Relaxed structures from a DFT study of these cases:
- bis(cyclopentadienyl)dihydridomolybdenum adsorbed on a full inhibitor layer of acetylacetone (enol) (bound by Hacac → C5H7O2* + ½ H2; 3.3 per nm²) on bare Mo(110)
- the reaction MoCp2H2 → C10H11Mo* + H* (by C-H scission; MoCp2H2 = bis(cyclopentadienyl)dihydridomolybdenum) at a full inhibitor layer of acetylacetone (enol) (bound by Hacac → C5H7O2* + ½ H2; 3.3 per nm²) on bare Mo(110)
- the reaction MoCp2H2 → MoH(C5H5)2* + H* (MoCp2H2 = bis(cyclopentadienyl)dihydridomolybdenum) at a full inhibitor layer of acetylacetone (enol) (bound by Hacac → C5H7O2* + ½ H2; 3.3 per nm²) on bare Mo(110)
- the reaction [C5H7O2]* + MoCp2H2 → H* + [C5H7O2]MoH(C5H5)2* (MoCp2H2 = bis(cyclopentadienyl)dihydridomolybdenum) at a full inhibitor layer of acetylacetone (enol) (bound by Hacac → C5H7O2* + ½ H2; 3.3 per nm²) on bare Mo(110)
- bis(cyclopentadienyl)dihydridomolybdenum adsorbed on a full inhibitor layer of acetylacetone (enol) (bound by Hacac → C5H7O2* + ½ H2; 3.3 per nm²), less one molecule per cell, on bare Mo(110)
- the reaction MoCp2H2 → C10H11Mo* + H* (by C-H scission; MoCp2H2 = bis(cyclopentadienyl)dihydridomolybdenum) at a full inhibitor layer of acetylacetone (enol) (bound by Hacac → C5H7O2* + ½ H2; 3.3 per nm²), less one molecule per cell, on bare Mo(110)
- the reaction [C5H7O2]* + MoCp2H2 → H* + [C5H7O2]MoH(C5H5)2* (MoCp2H2 = bis(cyclopentadienyl)dihydridomolybdenum) at a full inhibitor layer of acetylacetone (enol) (bound by Hacac → C5H7O2* + ½ H2; 3.3 per nm²), less one molecule per cell, on bare Mo(110)

They can include metastable forms and reference structures, such as a clean host or a free molecule. Learned potentials proposed many of the starting structures, and made any amorphous part.

A slab (C30H40Mo89O8), relaxed in r2SCAN+rVV10 with the first 44 atoms held:
167
Lattice="12.9631 0 0 -6.1003 11.8623 0 0 0 27.5" pbc="T T F"
Mo 6.482 0 6
Mo 9.15 0.539 6
Mo 11.819 1.078 6
Mo 1.525 1.618 6
Mo 4.194 2.157 6
Mo 6.863 2.696 6
Mo 9.532 3.235 6
Mo -0.762 3.774 6
Mo 1.906 4.314 6
Mo 4.575 4.853 6
Mo 7.244 5.392 6
Mo -3.05 5.931 6
Mo -0.381 6.47 6
Mo 2.288 7.01 6
Mo 4.957 7.549 6
Mo 7.625 8.088 6
Mo -2.669 8.627 6
Mo 0 9.166 6
Mo 2.669 9.706 6
Mo 5.338 10.245 6
Mo -4.957 10.784 6
Mo -2.288 11.323 6
Mo 0 0 8.223
Mo 2.669 0.539 8.223
Mo 5.338 1.078 8.223
Mo 8.007 1.618 8.223
Mo 10.676 2.157 8.223
Mo 0.381 2.696 8.223
Mo 3.05 3.235 8.223
Mo 5.719 3.774 8.223
Mo 8.388 4.314 8.223
Mo -1.906 4.853 8.223
Mo 0.763 5.392 8.223
Mo 3.431 5.931 8.223
Mo 6.1 6.47 8.223
Mo 8.769 7.01 8.223
Mo -1.525 7.549 8.223
Mo 1.144 8.088 8.223
Mo 3.813 8.627 8.223
Mo 6.482 9.166 8.223
Mo -3.813 9.706 8.223
Mo -1.144 10.245 8.223
Mo 1.525 10.784 8.223
Mo 4.194 11.323 8.223
Mo 9.148 0.525 10.414
Mo 11.817 1.073 10.421
Mo 6.852 2.666 10.412
Mo 9.517 3.267 10.432
Mo 1.894 4.339 10.391
Mo 7.254 5.396 10.444
Mo 2.295 6.991 10.412
Mo 7.639 8.073 10.424
Mo 5.358 10.243 10.446
Mo -2.28 11.33 10.445
Mo 1.543 1.608 10.461
Mo 4.202 2.143 10.5
Mo -0.743 3.782 10.464
Mo 4.582 4.85 10.501
Mo -3.026 5.961 10.493
Mo -0.387 6.477 10.512
Mo 4.968 7.539 10.466
Mo -2.665 8.644 10.451
Mo -0.009 9.169 10.485
Mo 2.68 9.709 10.464
Mo -4.95 10.798 10.511
Mo 0.397 11.859 10.475
Mo 10.699 2.137 12.549
Mo 8.304 4.297 12.55
Mo 3.737 8.648 12.534
Mo 12.91 0.06 12.597
Mo 5.263 1.112 12.642
Mo 0.407 2.766 12.563
Mo 2.938 3.217 12.626
Mo 3.41 5.868 12.636
Mo 8.831 6.964 12.642
Mo 1.181 8.069 12.619
Mo -3.802 9.738 12.609
Mo 4.188 11.347 12.647
Mo 8.066 1.633 12.652
Mo 5.88 3.772 12.721
Mo -1.848 4.861 12.742
Mo 0.841 5.444 12.669
Mo 6.115 6.522 12.69
Mo 6.528 9.082 12.664
Mo -1.088 10.323 12.667
Mo 1.517 10.814 12.692
Mo 2.608 0.534 12.775
Mo -1.484 7.595 12.799
H -1.294 9.014 14.024
O 8.828 0.101 14.129
O -1.315 3.14 14.138
O 9.397 5.384 14.055
O 5.741 10.845 14.086
H 0.052 10.936 14.102
O 4.761 6.462 14.245
O 1.209 0.308 14.326
O 5.238 2.453 14.289
C 3.808 4.338 14.472
C 5.117 5.1 14.51
C 7.805 9.726 14.462
C 9.384 2.392 14.581
C 3.928 2.882 14.589
C -1.484 6.271 14.567
H -0.771 7.253 14.595
H 3.706 8.622 14.615
C 8.423 1.312 14.742
C 10.813 2.113 14.661
C -2.928 6.531 14.655
C 6.315 9.693 14.674
O 0.519 5.12 14.796
C -4.438 10.973 14.815
Mo 0.453 9.214 14.89
H 9.013 3.34 14.98
H 8.23 8.913 15.04
H 3.05 4.741 15.154
H 2.113 6.532 15.212
C 2.743 8.668 15.151
C -0.655 5.337 15.251
H -0.504 1.138 15.614
C 2.026 7.525 15.607
H -2.117 9.492 15.606
H 3.35 1.145 15.656
H 8.263 7.06 15.744
C 11.399 1.326 15.785
C 3.333 2.22 15.786
C 5.872 5.008 15.818
H 6.805 5.571 15.771
H 6.892 0.361 15.874
H 10.892 0.366 15.882
H 2.297 2.531 15.924
C 9.334 6.938 15.918
H 2.829 10.749 15.947
H 5.015 0.01 15.971
C 7.593 1.184 15.966
H 6.11 3.971 16.047
C 5.848 9.326 16.046
C 2.406 9.763 16.003
H 7.029 2.102 16.131
H 4.77 9.393 16.15
H -3.228 7.874 16.3
H 6.142 8.298 16.265
C -4.155 11.052 16.299
C -1.382 9.696 16.376
H -2.091 4.33 16.473
C -1.064 4.694 16.533
H 5.253 5.416 16.629
H -3.309 11.655 16.597
H 11.279 1.867 16.73
H 3.909 2.464 16.69
H 9.458 6.175 16.697
C 1.215 7.918 16.687
H -4.012 10.066 16.735
C -1.112 11.08 16.702
H -5.052 11.499 16.746
H 8.221 1.002 16.849
H -0.392 3.871 16.769
H 6.296 9.981 16.801
C 1.47 9.301 16.949
H -1.029 5.432 17.342
H 0.553 7.283 17.25
C -1.477 9.021 17.66
H 1.004 9.895 17.718
H -1.694 7.972 17.806
C -0.984 11.212 18.064
H 5.348 0.26 18.601
C -1.221 9.927 18.66
H -1.183 9.711 19.719

A slab (C30H40Mo89O8), relaxed in r2SCAN+rVV10 with the first 44 atoms held:
167
Lattice="12.9631 0 0 -6.1003 11.8623 0 0 0 27.5" pbc="T T F"
Mo 6.482 0 6
Mo 9.15 0.539 6
Mo 11.819 1.078 6
Mo 1.525 1.618 6
Mo 4.194 2.157 6
Mo 6.863 2.696 6
Mo 9.532 3.235 6
Mo -0.762 3.774 6
Mo 1.906 4.314 6
Mo 4.575 4.853 6
Mo 7.244 5.392 6
Mo -3.05 5.931 6
Mo -0.381 6.47 6
Mo 2.288 7.01 6
Mo 4.957 7.549 6
Mo 7.625 8.088 6
Mo -2.669 8.627 6
Mo 0 9.166 6
Mo 2.669 9.706 6
Mo 5.338 10.245 6
Mo -4.957 10.784 6
Mo -2.288 11.323 6
Mo 0 0 8.223
Mo 2.669 0.539 8.223
Mo 5.338 1.078 8.223
Mo 8.007 1.618 8.223
Mo 10.676 2.157 8.223
Mo 0.381 2.696 8.223
Mo 3.05 3.235 8.223
Mo 5.719 3.774 8.223
Mo 8.388 4.314 8.223
Mo -1.906 4.853 8.223
Mo 0.763 5.392 8.223
Mo 3.431 5.931 8.223
Mo 6.1 6.47 8.223
Mo 8.769 7.01 8.223
Mo -1.525 7.549 8.223
Mo 1.144 8.088 8.223
Mo 3.813 8.627 8.223
Mo 6.482 9.166 8.223
Mo -3.813 9.706 8.223
Mo -1.144 10.245 8.223
Mo 1.525 10.784 8.223
Mo 4.194 11.323 8.223
Mo 9.132 0.518 10.415
Mo 11.813 1.044 10.411
Mo 1.533 1.602 10.435
Mo 6.861 2.684 10.417
Mo 9.514 3.255 10.437
Mo -0.757 3.764 10.419
Mo 1.89 4.337 10.367
Mo 7.259 5.388 10.434
Mo 7.646 8.065 10.414
Mo -2.649 8.66 10.444
Mo 4.214 2.167 10.495
Mo 4.589 4.868 10.494
Mo -3.033 5.95 10.474
Mo -0.373 6.502 10.515
Mo 2.277 7.005 10.455
Mo 4.968 7.559 10.462
Mo 0.009 9.169 10.531
Mo 2.669 9.699 10.522
Mo 5.372 10.237 10.454
Mo -4.954 10.78 10.472
Mo -2.285 11.33 10.456
Mo 0.372 11.842 10.508
Mo 10.71 2.099 12.52
Mo 0.404 2.763 12.534
Mo 12.904 0.037 12.624
Mo 2.552 0.586 12.626
Mo 5.255 1.185 12.627
Mo 2.906 3.293 12.632
Mo 8.352 4.283 12.597
Mo 0.748 5.428 12.641
Mo 3.448 5.915 12.579
Mo 8.808 6.917 12.617
Mo 3.807 8.639 12.551
Mo 6.58 9.082 12.61
Mo -3.805 9.705 12.562
Mo 8.018 1.625 12.683
Mo 5.876 3.808 12.716
Mo -1.677 4.82 12.728
Mo 6.135 6.46 12.711
Mo -1.626 7.658 12.714
Mo 1.525 10.846 12.725
Mo 4.199 11.327 12.694
Mo 1.151 8.115 12.82
Mo -1.176 10.346 12.943
H 4.087 0.101 13.61
H -0.406 8.683 13.818
O 9.637 5.366 14.011
H 1.814 9.477 14.018
O -1.281 3.141 14.052
O 8.836 0.157 14.174
O 4.715 6.608 14.228
O 5.169 2.59 14.271
O 5.664 11.041 14.271
O 1.27 0.247 14.41
O 0.812 6.397 14.377
C 9.394 2.491 14.462
C 3.726 4.468 14.467
C 5.035 5.242 14.514
C 7.754 9.744 14.478
C 10.814 2.181 14.627
C 3.86 3.013 14.597
C -0.469 5.754 14.609
C 6.134 9.76 14.563
C -2.949 6.54 14.683
C 8.451 1.404 14.76
C -1.537 6.773 14.775
H 9.026 3.433 14.888
H 2.962 4.896 15.13
H 8.051 8.914 15.112
C -1.376 10.598 15.073
C -4.76 10.979 15.056
H 5.809 0.654 15.269
H 2.997 7.884 15.313
Mo 0.461 9.523 15.353
H 8.065 6.903 15.531
H -1.286 7.497 15.547
H 3.343 1.247 15.67
H -0.528 1.3 15.678
H 0.429 4.081 15.692
C 11.377 1.513 15.833
C 3.291 2.325 15.796
C -0.34 4.844 15.822
C 5.736 5.123 15.85
H 4.615 8.98 15.848
C -0.677 11.641 15.761
H 2.247 2.608 15.942
H 6.642 5.722 15.882
C 9.098 6.778 15.857
C 5.672 9.208 15.874
H 10.863 0.576 16.041
H 6.004 4.084 16.04
H -1.289 4.348 16.019
C 2.389 8.416 16.03
H -2.449 8.886 15.963
H 3.168 10.533 16.014
H 6.19 8.274 16.093
C -1.806 9.729 16.127
C 7.937 1.381 16.166
H 7.204 2.178 16.312
H 7.467 0.435 16.388
C 2.471 9.803 16.39
H 9.142 5.893 16.505
H -3.579 7.638 16.456
C -4.553 11.098 16.521
H 5.06 5.466 16.645
H 11.276 2.169 16.708
H 3.862 2.591 16.698
H -0.108 5.44 16.71
H 1.043 6.805 16.721
H 5.844 9.919 16.693
C 1.342 7.833 16.777
H -3.701 11.726 16.775
H 8.762 1.544 16.869
H -5.453 11.588 16.917
H -4.448 10.129 17.003
C -1.007 11.586 17.171
C 1.514 10.02 17.418
C -1.685 10.424 17.392
C 0.82 8.82 17.645
H 5.39 0.454 17.913
H 1.328 10.954 17.919
H 0.007 8.683 18.339
H -2.043 10.055 18.345
